Relaxed structures: P3121 Se(10-10) on P21/c HfO2(10-1)

3 cells of Se(10-10) on 2 of HfO2(10-1), with [0001] along [010]; the film is strained by +3.6% and +2.8% in the plane and −3.1% along its normal. The learned potential PET-MAD placed the film on the substrate, for up to three pairs of terminations. DFT then relaxed up to 6 Å on each side of the interface, with the rest of the substrate held and the rest of the film rigid, and the same atoms of each slab alone.

The interface (Hf40O80Se54), relaxed in r2SCAN+rVV10:
174
Lattice="5.1704 0 0 0 13.4022 0 0 0 56" pbc="T T F"
O 4.761 5.865 7.3
O 4.761 12.566 7.3
Hf 4.998 0.942 8.237
O 3.947 2.889 8.208
Hf 4.998 7.643 8.237
O 3.947 9.59 8.208
O 1.231 2.549 8.421
O 1.231 9.25 8.421
Hf 0.091 4.399 8.616
Hf 0.091 11.1 8.616
O 0.968 6.367 9.259
O 0.968 13.069 9.259
O 3.497 0.722 9.467
O 3.497 7.423 9.467
Hf 2.743 2.687 9.907
Hf 2.743 9.388 9.907
O 3.851 4.677 10.111
O 3.851 11.378 10.111
O 1.332 4.205 10.448
O 1.332 10.906 10.448
Hf 2.378 6.146 10.66
Hf 2.378 12.847 10.66
O 1.713 1.393 11.188
O 1.713 8.094 11.188
O 4.292 2.514 11.381
O 4.292 9.215 11.381
Hf 4.954 4.398 12.025
Hf 4.954 11.099 12.025
O 3.93 6.389 12.177
O 3.93 13.091 12.177
O 1.254 5.922 12.446
O 1.254 12.623 12.446
Hf 0.209 1.22 12.553
Hf 0.209 7.921 12.553
O 0.848 3.136 13.217
O 0.848 9.838 13.217
O 3.433 4.235 13.38
O 3.433 10.936 13.38
Hf 2.799 6.173 14.014
Hf 2.799 12.874 14.014
O 3.837 1.446 14.154
O 3.837 8.147 14.154
O 1.334 0.967 14.417
O 1.334 7.668 14.417
Hf 2.371 2.941 14.557
Hf 2.371 9.642 14.557
O 1.737 4.879 15.191
O 1.737 11.58 15.191
O 4.323 5.977 15.354
O 4.323 12.678 15.354
Hf 4.956 1.214 15.989
Hf 4.956 7.915 15.989
O 3.919 3.188 16.129
O 3.919 9.889 16.129
O 1.252 2.709 16.391
O 1.252 9.41 16.391
Hf 0.214 4.683 16.531
Hf 0.214 11.384 16.531
O 0.848 6.621 17.166
O 0.848 13.322 17.166
O 3.433 1.018 17.329
O 3.433 7.72 17.329
Hf 2.799 2.956 17.963
Hf 2.799 9.657 17.963
O 3.837 4.93 18.103
O 3.837 11.631 18.103
O 1.334 4.452 18.366
O 1.334 11.153 18.366
Hf 2.371 6.426 18.506
Hf 2.371 13.127 18.506
O 1.737 1.662 19.14
O 1.737 8.363 19.14
O 4.323 2.761 19.303
O 4.323 9.462 19.303
Hf 4.956 4.698 19.937
Hf 4.956 11.399 19.937
O 3.919 6.673 20.078
O 3.919 13.374 20.078
O 1.252 6.194 20.34
O 1.252 12.895 20.34
Hf 0.214 1.467 20.48
Hf 0.214 8.168 20.48
O 0.848 3.404 21.115
O 0.848 10.105 21.115
O 3.433 4.503 21.277
O 3.433 11.204 21.277
Hf 2.791 6.426 21.939
Hf 2.79 13.132 21.934
O 3.837 1.718 22.049
O 3.84 8.406 22.057
O 1.34 1.247 22.319
O 1.339 7.944 22.317
Hf 2.373 9.927 22.439
Hf 2.371 3.234 22.458
O 1.7 5.127 23.083
O 1.719 11.829 23.097
O 4.302 12.967 23.292
O 4.27 6.268 23.35
Hf 4.961 1.499 23.861
Hf 4.965 8.171 23.885
O 3.942 3.425 24.038
O 3.932 10.122 24.013
O 1.278 9.673 24.338
O 1.294 2.96 24.363
Hf 0.17 11.671 24.53
Hf 0.203 4.963 24.566
O 0.945 0.219 25.005
O 1.001 6.93 25.004
O 3.598 1.27 25.332
O 3.655 8.034 25.437
Hf 2.698 10.015 25.786
Hf 2.72 3.243 25.866
O 3.837 5.126 26
O 3.779 11.829 25.962
O 1.395 4.752 26.246
Hf 2.365 0.002 26.334
O 1.332 11.455 26.253
Hf 2.453 6.632 26.353
O 2.018 1.844 27.129
O 2.043 8.658 27.163
Se 0.408 7.898 28.128
Se 4.719 2.451 28.566
Se 5.045 11.426 28.772
Se 3.535 6.361 28.968
Se 1.612 13 29.324
Se 1.243 3.88 29.48
Se 1.767 7.515 30.03
Se 2.996 2.519 30.262
Se 3.311 11.547 30.324
Se 4.859 0.322 32.307
Se 4.835 4.721 32.298
Se 4.827 9.195 32.272
Se 1.383 10.603 33.108
Se 1.405 1.736 33.183
Se 1.39 6.133 33.16
Se 3.101 0.215 33.947
Se 3.101 4.683 33.947
Se 3.101 9.15 33.947
Se 4.829 2.455 35.903
Se 4.829 6.922 35.903
Se 4.829 11.39 35.903
Se 1.398 3.898 36.731
Se 1.398 8.365 36.731
Se 1.398 12.833 36.731
Se 3.101 2.449 37.565
Se 3.101 6.917 37.565
Se 3.101 11.384 37.565
Se 4.829 0.221 39.521
Se 4.829 4.689 39.521
Se 4.829 9.156 39.521
Se 1.398 1.664 40.349
Se 1.398 6.131 40.349
Se 1.398 10.599 40.349
Se 3.101 0.215 41.183
Se 3.101 4.683 41.183
Se 3.101 9.15 41.183
Se 4.829 2.455 43.139
Se 4.829 6.922 43.139
Se 4.829 11.39 43.139
Se 1.398 3.898 43.967
Se 1.398 8.365 43.967
Se 1.398 12.833 43.967
Se 3.108 2.458 44.789
Se 3.108 6.925 44.789
Se 3.108 11.393 44.789
Se 4.821 0.208 46.828
Se 4.821 4.675 46.828
Se 4.821 9.142 46.828
Se 1.344 1.651 47.714
Se 1.344 6.119 47.714
Se 1.344 10.586 47.714
Se 3.094 0.269 48.475
Se 3.094 4.737 48.475
Se 3.094 9.204 48.475

The strained slab of P3121 Se(10-10) alone (Se54), relaxed in r2SCAN+rVV10:
54
Lattice="5.1704 0 0 0 13.4022 0 0 0 33.6" pbc="T T F"
Se 4.885 2.545 6.908
Se 4.883 7.013 6.91
Se 4.883 11.481 6.908
Se 1.444 3.951 7.708
Se 1.442 8.419 7.711
Se 1.442 12.887 7.708
Se 3.169 2.499 8.558
Se 3.167 6.967 8.561
Se 3.167 11.435 8.559
Se 4.865 0.266 10.558
Se 4.865 4.734 10.559
Se 4.865 9.202 10.559
Se 1.407 1.728 11.376
Se 1.407 6.196 11.377
Se 1.407 10.664 11.376
Se 3.12 0.271 12.215
Se 3.12 4.739 12.215
Se 3.12 9.206 12.215
Se 4.847 2.511 14.171
Se 4.847 6.978 14.171
Se 4.847 11.446 14.171
Se 1.416 3.954 14.998
Se 1.416 8.421 14.998
Se 1.416 12.889 14.998
Se 3.12 2.505 15.833
Se 3.12 6.973 15.833
Se 3.12 11.44 15.833
Se 4.847 0.277 17.789
Se 4.847 4.745 17.789
Se 4.847 9.212 17.789
Se 1.416 1.72 18.617
Se 1.416 6.187 18.617
Se 1.416 10.655 18.617
Se 3.12 0.271 19.451
Se 3.12 4.739 19.451
Se 3.12 9.206 19.451
Se 4.847 2.511 21.407
Se 4.847 6.978 21.407
Se 4.847 11.446 21.407
Se 1.416 3.954 22.235
Se 1.416 8.421 22.235
Se 1.416 12.889 22.235
Se 3.126 2.514 23.057
Se 3.126 6.981 23.057
Se 3.126 11.449 23.057
Se 4.84 0.264 25.096
Se 4.84 4.731 25.096
Se 4.84 9.198 25.096
Se 1.362 1.707 25.982
Se 1.362 6.175 25.982
Se 1.362 10.642 25.982
Se 3.112 0.325 26.743
Se 3.112 4.793 26.743
Se 3.112 9.26 26.743
